Relaxed structures: Imma Zn2SnO4(100) [spinel (110)] on F-43m HoNiSb(110)

1 cell of Zn2SnO4(100) on 2 of HoNiSb(110), with [010] along [001]; the film is strained by +2.4% and +0.6% in the plane and −1.4% along its normal. The learned potential PET-MAD placed the film on the substrate, for up to three pairs of terminations. DFT then relaxed up to 6 Å on each side of the interface, with the rest of the substrate held and the rest of the film rigid, and the same atoms of each slab alone.

The interface (20 Ho, 20 Ni, 64 O, 20 Sb, 16 Sn and 32 Zn atoms), relaxed in r2SCAN+rVV10:
172
Lattice="0 6.2729 0 -8.8712 0 0 0 0 60.48" pbc="T T F"
Sb -6.654 0.062 7.726
Sb -2.218 0.062 7.726
Ho -6.656 3.187 7.782
Ho -2.221 3.187 7.782
Ni -4.439 1.501 7.977
Ni -0.004 1.501 7.977
Sb -4.438 3.149 10.022
Sb -0.002 3.149 10.022
Ni -6.654 4.68 10.04
Ni -2.218 4.68 10.04
Ho -4.435 6.272 10.046
Ho 0 6.272 10.046
Sb -6.653 0 12.28
Sb -2.218 0 12.28
Ni -4.436 1.568 12.28
Ni 0 1.568 12.28
Ho -6.653 3.136 12.28
Ho -2.218 3.136 12.28
Ho -4.436 0 14.498
Ho 0 0 14.498
Sb -4.436 3.136 14.498
Sb 0 3.136 14.498
Ni -6.653 4.705 14.498
Ni -2.218 4.705 14.498
Sb -6.653 0 16.716
Sb -2.218 0 16.716
Ni -4.436 1.568 16.716
Ni 0 1.568 16.716
Ho -6.653 3.136 16.716
Ho -2.218 3.136 16.716
Ho -4.436 0 18.934
Ho 0 0 18.934
Sb -4.436 3.136 18.934
Sb 0 3.136 18.934
Ni -6.653 4.705 18.934
Ni -2.218 4.705 18.934
Sb -6.653 0 21.152
Sb -2.218 0 21.152
Ni -4.436 1.568 21.152
Ni 0 1.568 21.152
Ho -6.653 3.136 21.152
Ho -2.218 3.136 21.152
Sb -4.433 3.089 23.338
Sb -0.023 3.112 23.312
Ni -6.669 4.703 23.337
Ni -2.209 4.69 23.389
Ho -4.45 6.228 23.412
Ho -8.86 6.255 23.425
Ho -2.172 2.999 25.511
Ho -6.747 3.135 25.453
Ni -4.456 1.505 25.551
Ni -0.021 1.448 25.697
Sb -2.185 6.171 25.695
Sb -6.704 0.025 25.758
Sb -4.543 3.52 27.252
Sb -8.751 3.233 27.676
Ni -2.217 4.406 27.686
Ho -4.485 0.4 28.125
Ni -6.686 4.796 28.082
Ho -0.209 0.054 28.736
O -2.531 6.263 29.178
O -2.485 3.266 29.368
Zn -5.586 3.169 29.573
O -4.682 1.453 30.16
Zn -6.282 5.833 30.331
Zn -8.392 3.212 30.416
O -0.562 1.449 30.545
Sn -2.624 1.643 30.573
O -0.567 4.924 30.588
Sn -2.625 4.743 30.708
O -4.674 4.556 30.775
O -2.662 0.089 31.987
Zn -0.419 0.049 32.061
O -2.661 3.119 32.065
O -7.083 3.154 32.096
O -7.115 6.257 32.131
Zn -4.741 3.23 32.251
Zn -3.946 0.034 33.546
O -0.266 1.48 33.53
Sn -7.093 1.582 33.499
O -5.039 1.701 33.477
Sn -7.12 4.713 33.538
O -0.294 4.815 33.536
Zn -1.343 3.136 33.599
O -5.062 4.667 33.617
O -7.12 0.017 34.925
O -7.089 3.15 34.925
Zn -0.451 0.017 35.005
Zn -4.887 3.153 35.006
O -2.654 0.013 35.087
O -2.684 3.153 35.087
Zn -5.822 0.007 36.481
O -0.613 1.488 36.48
Sn -2.669 1.583 36.481
O -4.723 1.682 36.481
Zn -8.387 3.161 36.481
O -4.721 4.623 36.479
Sn -2.668 4.72 36.481
O -0.614 4.82 36.482
O -2.654 0.013 37.875
O -2.684 3.154 37.874
O -7.119 0.016 38.036
Zn -0.451 0.016 37.955
O -7.089 3.149 38.037
Zn -4.886 3.153 37.955
Zn -3.951 0.025 39.431
O -0.285 1.487 39.428
Sn -7.104 1.583 39.431
O -5.05 1.683 39.431
Zn -1.386 3.144 39.431
O -5.049 4.624 39.429
Sn -7.104 4.72 39.43
O -0.288 4.818 39.431
O -7.12 0.017 40.824
O -7.089 3.15 40.824
Zn -0.451 0.017 40.905
Zn -4.887 3.153 40.905
O -2.654 0.013 40.987
O -2.684 3.153 40.986
Zn -5.822 0.007 42.38
O -0.613 1.488 42.379
Sn -2.669 1.583 42.38
O -4.723 1.682 42.38
Zn -8.387 3.161 42.381
O -4.721 4.623 42.378
Sn -2.668 4.72 42.38
O -0.614 4.82 42.381
O -2.654 0.013 43.774
O -2.684 3.154 43.773
O -7.119 0.016 43.936
Zn -0.451 0.016 43.854
O -7.089 3.149 43.936
Zn -4.886 3.153 43.854
Zn -3.951 0.025 45.33
O -0.285 1.487 45.328
Sn -7.104 1.583 45.33
O -5.05 1.683 45.33
Zn -1.386 3.144 45.33
O -5.049 4.624 45.329
Sn -7.104 4.72 45.33
O -0.288 4.818 45.33
O -7.12 0.017 46.723
O -7.089 3.15 46.724
Zn -0.451 0.017 46.804
Zn -4.887 3.153 46.804
O -2.654 0.013 46.886
O -2.684 3.153 46.885
Zn -5.874 0.013 48.333
O -0.62 1.499 48.277
Sn -2.682 1.58 48.264
O -4.727 1.677 48.276
Zn -8.331 3.15 48.296
O -4.727 4.625 48.276
Sn -2.681 4.722 48.265
O -0.618 4.803 48.279
O -2.641 0.015 49.657
Zn -0.327 0.015 49.676
O -2.674 3.151 49.66
O -7.156 0.013 49.922
O -7.16 3.149 49.883
Zn -4.892 3.149 49.864
Zn -4.236 0.012 50.803
Zn -1.174 3.15 50.887
O -5.033 1.642 51.168
O -5.033 4.654 51.169
O -0.408 1.475 51.26
O -0.407 4.824 51.261
Sn -7.034 1.625 51.391
Sn -7.033 4.673 51.392
Zn -0.352 0.015 52.465
O -7.277 3.149 52.624
O -7.32 0.013 52.664

The strained slab of Imma Zn2SnO4(100) [spinel (110)] alone (64 O, 16 Sn and 32 Zn atoms), relaxed in r2SCAN+rVV10:
112
Lattice="0 6.2729 0 -8.8712 0 0 0 0 38.4" pbc="T T F"
O -2.936 3.088 7.446
O -2.887 6.225 7.481
Zn -4.856 3.089 7.624
Sn -2.658 1.478 8.717
Sn -2.658 4.698 8.717
O -4.884 1.631 8.847
O -4.884 4.547 8.848
O -0.661 1.462 8.936
O -0.661 4.715 8.938
Zn -5.638 6.225 9.241
Zn -8.732 3.088 9.338
O -2.77 3.088 10.193
O -2.787 6.225 10.222
Zn -0.504 6.226 10.239
Zn -4.812 3.089 10.428
O -7.158 6.226 10.449
O -7.13 3.09 10.456
O -0.34 1.43 11.824
Sn -7.167 1.523 11.843
O -5.109 1.604 11.825
Zn -1.498 3.089 11.779
O -5.11 4.575 11.826
Sn -7.168 4.656 11.844
O -0.34 4.748 11.826
Zn -3.947 6.226 11.815
O -7.142 3.088 13.22
O -7.172 6.228 13.219
Zn -4.939 3.09 13.3
Zn -0.503 6.227 13.3
O -2.736 3.091 13.382
O -2.706 6.223 13.382
O -0.666 1.425 14.774
Sn -2.721 1.521 14.776
O -4.776 1.619 14.776
Zn -8.44 3.099 14.776
O -4.774 4.561 14.774
Sn -2.721 4.657 14.776
O -0.667 4.757 14.776
Zn -5.875 6.218 14.776
Zn -4.939 3.091 16.25
O -2.737 3.092 16.169
O -2.706 6.224 16.169
O -7.142 3.087 16.332
O -7.172 6.227 16.331
Zn -0.504 6.227 16.25
O -0.338 1.424 17.723
Sn -7.157 1.521 17.726
O -5.102 1.621 17.726
Zn -1.439 3.082 17.726
O -5.101 4.562 17.724
Sn -7.157 4.658 17.725
O -0.341 4.756 17.726
Zn -4.004 6.235 17.726
O -7.142 3.088 19.119
O -7.172 6.228 19.119
Zn -4.939 3.09 19.2
Zn -0.503 6.227 19.2
O -2.736 3.091 19.281
O -2.706 6.223 19.282
O -0.666 1.425 20.674
Sn -2.721 1.521 20.675
O -4.776 1.619 20.675
Zn -8.44 3.099 20.675
O -4.774 4.561 20.673
Sn -2.721 4.657 20.675
O -0.667 4.757 20.676
Zn -5.875 6.218 20.675
Zn -4.939 3.091 22.149
O -2.737 3.092 22.068
O -2.706 6.224 22.069
Zn -0.504 6.227 22.149
O -7.142 3.087 22.231
O -7.172 6.227 22.231
O -0.338 1.424 23.622
Sn -7.157 1.521 23.625
O -5.102 1.621 23.625
Zn -1.439 3.082 23.625
O -5.101 4.562 23.623
Sn -7.157 4.658 23.625
O -0.341 4.756 23.625
Zn -4.004 6.235 23.625
O -7.142 3.088 25.018
O -7.172 6.228 25.018
Zn -4.939 3.09 25.099
Zn -0.503 6.227 25.099
O -2.736 3.091 25.18
O -2.706 6.223 25.181
O -0.672 1.437 26.571
Sn -2.734 1.518 26.559
O -4.78 1.615 26.571
Zn -8.384 3.088 26.591
O -4.78 4.563 26.571
Sn -2.734 4.659 26.56
O -0.671 4.741 26.574
Zn -5.927 6.224 26.628
O -2.727 3.088 27.955
O -2.694 6.226 27.952
Zn -0.38 6.226 27.971
O -7.213 3.087 28.178
Zn -4.945 3.087 28.159
O -7.209 6.223 28.216
Zn -4.288 6.223 29.098
Zn -1.227 3.088 29.182
O -5.086 1.58 29.463
O -5.086 4.592 29.464
O -0.461 1.413 29.555
O -0.46 4.762 29.556
Sn -7.087 1.563 29.686
Sn -7.086 4.611 29.687
Zn -0.405 6.225 30.76
O -7.33 3.087 30.919
O -7.373 6.224 30.959

The interface (20 Ho, 20 Ni, 64 O, 20 Sb, 16 Sn and 32 Zn atoms), relaxed in r2SCAN+rVV10:
172
Lattice="0 6.2729 0 -8.8712 0 0 0 0 60.48" pbc="T T F"
Sb -6.654 0.062 7.12
Sb -2.218 0.062 7.12
Ho -6.656 3.187 7.176
Ho -2.221 3.187 7.176
Ni -4.439 1.501 7.371
Ni -0.004 1.501 7.371
Sb -4.438 3.149 9.416
Sb -0.002 3.149 9.416
Ni -6.654 4.68 9.434
Ni -2.218 4.68 9.434
Ho -4.435 6.272 9.44
Ho 0 6.272 9.44
Sb -6.653 0 11.674
Sb -2.218 0 11.674
Ni -4.436 1.568 11.674
Ni 0 1.568 11.674
Ho -6.653 3.136 11.674
Ho -2.218 3.136 11.674
Ho -4.436 0 13.892
Ho 0 0 13.892
Sb -4.436 3.136 13.892
Sb 0 3.136 13.892
Ni -6.653 4.705 13.892
Ni -2.218 4.705 13.892
Sb -6.653 0 16.11
Sb -2.218 0 16.11
Ni -4.436 1.568 16.11
Ni 0 1.568 16.11
Ho -6.653 3.136 16.11
Ho -2.218 3.136 16.11
Ho -4.436 0 18.328
Ho 0 0 18.328
Sb -4.436 3.136 18.328
Sb 0 3.136 18.328
Ni -6.653 4.705 18.328
Ni -2.218 4.705 18.328
Sb -6.653 0 20.546
Sb -2.218 0 20.546
Ni -4.436 1.568 20.546
Ni 0 1.568 20.546
Ho -6.653 3.136 20.546
Ho -2.218 3.136 20.546
Sb -0.001 3.133 22.743
Ni -6.65 4.701 22.746
Sb -4.43 3.129 22.754
Ni -2.223 4.711 22.751
Ho -4.435 6.266 22.778
Ho -0.003 6.263 22.795
Ni -8.867 1.544 24.948
Sb -6.621 0 25.025
Sb -2.261 0.012 25.018
Ni -4.427 1.553 24.992
Ho -6.663 3.091 24.952
Ho -2.191 3.117 24.964
Ni -6.63 4.555 27.011
Sb -4.401 3.228 27.084
Ni -2.227 4.73 27.092
Sb -0.031 3.232 27.213
Ho -8.866 0.073 27.326
Ho -4.5 6.27 27.626
Zn -7.5 4.526 29.411
O -8.707 6.039 29.375
O -4.265 5.577 29.513
Sn -2.121 5.665 29.525
O -2.016 0.923 30.782
O -2.116 4.176 30.809
O -6.491 4.184 30.927
O -6.764 1.04 30.991
Zn -0.061 1.016 31.055
Zn -4.1 4.229 31.053
Zn -3.336 1.048 32.249
O -4.499 2.695 32.238
O -8.636 2.548 32.315
Sn -6.566 2.587 32.291
Zn -0.895 4.17 32.349
Sn -6.553 5.779 32.338
O -4.509 5.683 32.401
O -8.61 5.783 32.405
O -6.537 4.155 33.692
Zn -8.75 1.04 33.849
O -6.578 1.065 33.751
O -2.107 1.046 33.891
Zn -4.399 4.174 33.857
O -2.174 4.172 33.903
Zn -5.286 1.048 35.282
O -0.078 2.509 35.282
Sn -2.132 2.609 35.282
O -4.185 2.705 35.279
Zn -7.851 4.168 35.282
O -4.188 5.647 35.282
Sn -2.133 5.745 35.281
O -0.077 5.841 35.28
O -2.118 1.042 36.675
O -2.148 4.175 36.675
Zn -8.787 1.04 36.756
O -6.583 1.039 36.837
O -6.553 4.18 36.838
Zn -4.351 4.176 36.756
Zn -3.416 1.031 38.232
O -8.623 2.511 38.232
Sn -6.569 2.609 38.231
O -4.513 2.705 38.23
Zn -0.851 4.185 38.231
O -4.514 5.646 38.232
Sn -6.568 5.745 38.231
O -8.621 5.842 38.229
O -6.584 1.038 39.624
O -6.553 4.179 39.625
Zn -8.786 1.039 39.705
Zn -4.351 4.176 39.705
O -2.118 1.043 39.787
O -2.148 4.176 39.787
Zn -5.286 1.048 41.181
O -0.078 2.509 41.181
Sn -2.132 2.609 41.181
O -4.185 2.705 41.179
Zn -7.851 4.168 41.181
O -4.188 5.647 41.181
Sn -2.133 5.745 41.181
O -0.077 5.841 41.18
O -2.118 1.042 42.574
O -2.148 4.175 42.574
Zn -8.787 1.04 42.655
O -6.583 1.039 42.736
O -6.553 4.18 42.737
Zn -4.351 4.176 42.655
Zn -3.416 1.031 44.131
O -8.623 2.511 44.131
Sn -6.569 2.609 44.13
O -4.513 2.705 44.129
Zn -0.851 4.185 44.131
O -4.514 5.646 44.131
Sn -6.568 5.745 44.13
O -8.621 5.842 44.128
O -6.584 1.038 45.524
O -6.553 4.179 45.524
Zn -8.786 1.039 45.605
Zn -4.351 4.176 45.605
O -2.118 1.043 45.687
O -2.148 4.176 45.686
Zn -5.286 1.048 47.08
O -0.078 2.509 47.081
Sn -2.132 2.609 47.08
O -4.185 2.705 47.078
Zn -7.851 4.168 47.08
O -4.188 5.647 47.08
Sn -2.133 5.745 47.08
O -0.077 5.841 47.079
O -2.081 1.036 48.437
Zn -4.399 4.173 48.513
O -2.151 4.182 48.466
Zn -8.767 1.026 48.557
O -6.587 4.212 48.63
O -6.608 1.01 48.678
Zn -3.409 1.028 49.93
O -8.651 2.5 50.048
Sn -6.622 2.642 49.996
O -4.538 2.645 49.978
O -4.506 5.67 49.992
Zn -0.893 4.175 50.1
Sn -6.55 5.726 50.129
O -8.6 5.826 50.181
Zn -4.121 4.205 51.301
O -2.268 0.94 51.441
O -6.261 4.124 51.398
Zn -0.195 0.955 51.495
O -6.584 1.085 51.476
O -2.202 4.094 51.542
Zn -5.333 1.869 52.532
Sn -2.148 2.47 52.689
O -0.355 1.94 53.167
O -4.025 2.838 53.269

The strained slab of Imma Zn2SnO4(100) [spinel (110)] alone (64 O, 16 Sn and 32 Zn atoms), relaxed in r2SCAN+rVV10:
112
Lattice="0 6.2729 0 -8.8712 0 0 0 0 38.4" pbc="T T F"
O -0.265 5.9 7.101
O -3.913 5.01 7.227
Sn -2.13 5.557 7.701
Zn -7.834 4.962 7.878
O -2.072 0.903 8.849
Zn -4.056 4.023 8.9
O -6.575 4.173 8.918
O -6.878 0.945 8.992
O -1.99 4.035 8.951
Zn -0.161 1.031 9.104
O -4.543 2.636 10.206
Zn -3.372 0.986 10.3
Sn -6.592 2.545 10.262
O -4.491 5.588 10.342
O -8.631 2.484 10.409
O -8.598 5.735 10.409
Sn -6.517 5.731 10.392
Zn -0.861 4.117 10.472
O -6.533 4.098 11.711
O -6.55 1.029 11.757
Zn -4.379 4.12 11.834
Zn -8.733 0.989 11.885
O -2.118 1 11.925
O -2.19 4.127 11.956
Zn -5.292 1.004 13.311
O -0.084 2.464 13.311
Sn -2.138 2.564 13.311
O -4.191 2.661 13.309
Zn -7.857 4.123 13.311
O -4.194 5.602 13.311
Sn -2.139 5.7 13.31
O -0.083 5.796 13.309
O -2.124 0.998 14.704
O -2.154 4.13 14.704
Zn -8.792 0.995 14.785
Zn -4.356 4.131 14.785
O -6.589 0.994 14.866
O -6.559 4.135 14.867
Zn -3.421 0.986 16.261
O -8.629 2.466 16.261
Sn -6.575 2.564 16.26
O -4.519 2.66 16.259
Zn -0.856 4.14 16.26
O -4.52 5.601 16.261
Sn -6.574 5.7 16.26
O -8.627 5.797 16.258
Zn -8.792 0.994 17.734
O -6.59 0.994 17.654
O -6.559 4.134 17.654
Zn -4.357 4.131 17.735
O -2.124 0.998 17.817
O -2.154 4.131 17.816
Zn -5.292 1.004 19.21
O -0.084 2.464 19.211
Sn -2.138 2.564 19.21
O -4.191 2.661 19.208
Zn -7.857 4.123 19.21
O -4.194 5.602 19.21
Sn -2.139 5.7 19.21
O -0.083 5.796 19.209
O -2.124 0.998 20.604
O -2.154 4.13 20.603
Zn -8.792 0.995 20.684
Zn -4.356 4.131 20.684
O -6.589 0.994 20.765
O -6.559 4.135 20.766
Zn -3.421 0.986 22.16
O -8.629 2.466 22.16
Sn -6.575 2.564 22.159
O -4.519 2.66 22.158
Zn -0.856 4.14 22.16
O -4.52 5.601 22.16
Sn -6.574 5.7 22.16
O -8.627 5.797 22.157
Zn -8.792 0.994 23.634
O -6.59 0.994 23.553
O -6.559 4.134 23.553
Zn -4.357 4.131 23.634
O -2.124 0.998 23.716
O -2.154 4.131 23.715
Zn -5.292 1.004 25.109
O -0.084 2.464 25.11
Sn -2.138 2.564 25.109
O -4.191 2.661 25.107
Zn -7.857 4.123 25.11
O -4.194 5.602 25.11
Sn -2.139 5.7 25.109
O -0.083 5.796 25.108
O -2.087 0.991 26.466
Zn -4.404 4.128 26.542
O -2.157 4.137 26.496
Zn -8.773 0.981 26.586
O -6.614 0.966 26.708
O -6.593 4.167 26.659
Zn -3.415 0.984 27.959
Sn -6.628 2.598 28.025
O -4.544 2.6 28.008
O -4.512 5.625 28.021
O -8.657 2.455 28.077
Zn -0.899 4.13 28.129
Sn -6.555 5.681 28.158
O -8.606 5.781 28.211
Zn -4.127 4.161 29.33
O -6.267 4.079 29.427
O -2.274 0.895 29.471
Zn -0.201 0.91 29.524
O -6.59 1.04 29.506
O -2.208 4.049 29.571
Zn -5.339 1.824 30.561
Sn -2.154 2.425 30.718
O -0.361 1.895 31.197
O -4.031 2.793 31.298
